Relaxed structures from a DFT study of these cases:
- cleavage on the (210) plane of Al (Fm-3m)
- the (210) surface of Al (Fm-3m); cut between atomic planes 0.89 Å apart

They can include metastable forms, forms that only their symmetry keeps from distorting, and reference structures, such as a clean host or a free molecule. Many lattices were held, and may come from another functional. Learned potentials proposed many of the starting structures, and made any amorphous part.

A slab (18 Al atoms), relaxed in r2SCAN with the first 4 atoms held:
18
Lattice="3.9881 0 0 1.9941 4.4589 0 0 0 27.7" pbc="T T F"
Al 1.993 0.892 12.492
Al 3.987 2.675 13.384
Al 3.987 0 14.276
Al 1.993 1.784 15.168
Al 1.993 1.814 6.348
Al 3.987 3.606 7.035
Al 3.987 0.906 8.032
Al 1.993 2.702 8.92
Al 3.987 4.437 9.809
Al 3.987 1.762 10.706
Al 1.993 3.55 11.598
Al 3.987 3.584 16.062
Al 3.987 0.912 16.953
Al 1.993 2.694 17.849
Al 3.987 4.43 18.744
Al 3.987 1.771 19.625
Al 1.993 3.534 20.629
Al 1.993 0.869 21.313
